Relaxed structures: CrReO4

In CrReO4, one Cr atom in 8 was replaced by In or Bi. All runs used one cell of 48 atoms, in which the atoms and the lattice relaxed.

CrReO4 (P-43m), spin-polarized, relaxed in PBEsol:
{"group": "P-43m", "cell": {"a": 4.319}, "sites": [["Cr", "1a", 0, 0, 0], ["O", "4e", 0.2631, 0.2631, 0.2631], ["Re", "1b", 0.5, 0.5, 0.5]]}

In substituting for Cr in CrReO4 (P-43m), 1 in 8, spin-polarized, relaxed in PBEsol:
{"group": "P-43m", "cell": {"a": 8.762}, "sites": [["Cr", "1b", 0.5, 0.5, 0.5], ["Cr", "3c", 0, 0.5, 0.5], ["Cr", "3d", 0, 0, 0.5], ["In", "1a", 0, 0, 0], ["O", "4e", 0.1555, 0.1555, 0.8445], ["O", "4e", 0.3656, 0.3656, 0.3656], ["O", "12i", 0.1323, 0.1323, 0.3666], ["O", "12i", 0.1429, 0.381, 0.619], ["Re", "4e", 0.2489, 0.2489, 0.2489], ["Re", "4e", 0.2697, 0.2697, 0.7303]]}

In substituting for Cr in CrReO4 (P-43m), 1 in 8, spin-polarized, relaxed in r2SCAN:
{"group": "P-43m", "cell": {"a": 8.88}, "sites": [["Cr", "1b", 0.5, 0.5, 0.5], ["Cr", "3c", 0, 0.5, 0.5], ["Cr", "3d", 0, 0, 0.5], ["In", "1a", 0, 0, 0], ["O", "4e", 0.1558, 0.1558, 0.8442], ["O", "4e", 0.3636, 0.3636, 0.3636], ["O", "12i", 0.1349, 0.1349, 0.3643], ["O", "12i", 0.1481, 0.3795, 0.6205], ["Re", "4e", 0.2494, 0.2494, 0.2494], ["Re", "4e", 0.2681, 0.2681, 0.7319]]}

Bi substituting for Cr in CrReO4 (P-43m), 1 in 8, spin-polarized, relaxed in PBEsol:
48
Lattice="8.731 0.0409 0.0279 0.0409 8.731 -0.0279 0.0279 -0.0279 8.7325" pbc="T T T"
Cr 4.423 0.022 0.014
Cr 8.748 4.347 0.014
Cr 4.379 4.39 0.044
O 3.197 1.155 1.153
O 1.187 3.229 1.189
O 5.46 3.31 1.229
O 3.312 5.458 1.236
O 7.615 5.572 1.153
O 5.541 7.583 1.189
O 7.446 1.324 1.336
O 1.312 7.458 1.417
Re 2.218 2.204 2.202
Re 6.566 6.552 2.202
Re 6.449 2.321 2.321
Re 2.356 6.414 2.384
O 1.187 1.192 3.23
O 3.264 3.221 3.214
O 5.549 5.506 3.214
O 7.577 7.583 3.23
O 5.454 1.236 3.312
O 7.534 3.315 3.312
O 1.241 5.399 3.311
O 3.371 7.529 3.311
Cr 8.741 0.029 4.324
Cr 4.371 0.041 4.379
Cr 8.729 4.399 4.379
Cr 4.31 4.46 4.46
O 3.317 1.245 5.448
O 1.243 3.32 5.394
O 7.525 5.453 5.448
O 5.45 7.527 5.394
O 1.211 7.559 5.405
O 5.553 3.217 5.502
O 7.617 1.153 5.575
O 3.185 5.585 5.578
Re 2.365 2.395 6.404
Re 6.375 6.405 6.404
Re 6.566 2.204 6.551
Re 2.131 6.639 6.637
O 1.327 1.426 7.452
O 3.376 3.324 7.521
O 5.446 5.394 7.521
O 7.344 7.443 7.452
O 5.536 1.193 7.581
O 7.577 3.234 7.581
O 1.211 5.409 7.559
O 3.361 7.559 7.559
Bi 0.398 8.372 8.353

Bi substituting for Cr in CrReO4 (P-43m), 1 in 8, spin-polarized, relaxed in r2SCAN:
48
Lattice="8.822 0.2049 -0.0706 0.2049 8.822 0.0706 -0.0716 0.0716 8.8089" pbc="T T T"
Cr 4.493 4.532 0.174
O 3.299 1.308 1.226
O 1.273 3.337 1.226
O 5.698 3.327 1.223
O 3.29 5.735 1.186
O 7.717 5.726 1.226
O 5.688 7.752 1.226
O 1.252 7.773 1.337
O 7.704 1.321 1.6
Re 2.306 2.347 2.246
Re 6.678 6.719 2.246
Re 2.312 6.713 2.278
Re 6.629 2.396 2.398
O 3.331 3.399 3.219
O 1.312 5.64 3.243
O 5.626 5.694 3.219
O 3.385 7.713 3.243
O 1.292 1.351 3.283
O 7.674 7.733 3.283
O 5.548 1.404 3.365
O 7.621 3.477 3.365
Cr 8.72 0.305 4.061
Cr 0.073 4.554 4.362
Cr 4.471 8.952 4.362
Cr 4.426 4.598 4.6
O 1.3 7.725 5.393
O 3.361 1.443 5.508
O 1.312 3.454 5.522
O 7.582 5.664 5.508
O 5.57 7.713 5.522
O 5.737 3.288 5.555
O 3.21 5.815 5.633
O 7.79 1.234 5.759
Re 2.449 2.558 6.511
Re 6.467 6.576 6.511
Re 6.698 2.327 6.675
Re 2.172 6.853 6.681
O 3.491 3.569 7.489
O 5.456 5.534 7.489
O 5.578 1.378 7.649
O 7.647 3.447 7.649
O 1.25 5.647 7.609
O 3.377 7.775 7.609
O 1.538 1.598 7.66
O 7.427 7.487 7.66
Bi 0.3 8.724 8.194
Cr 4.289 0.194 8.709
Cr 8.831 4.736 8.709
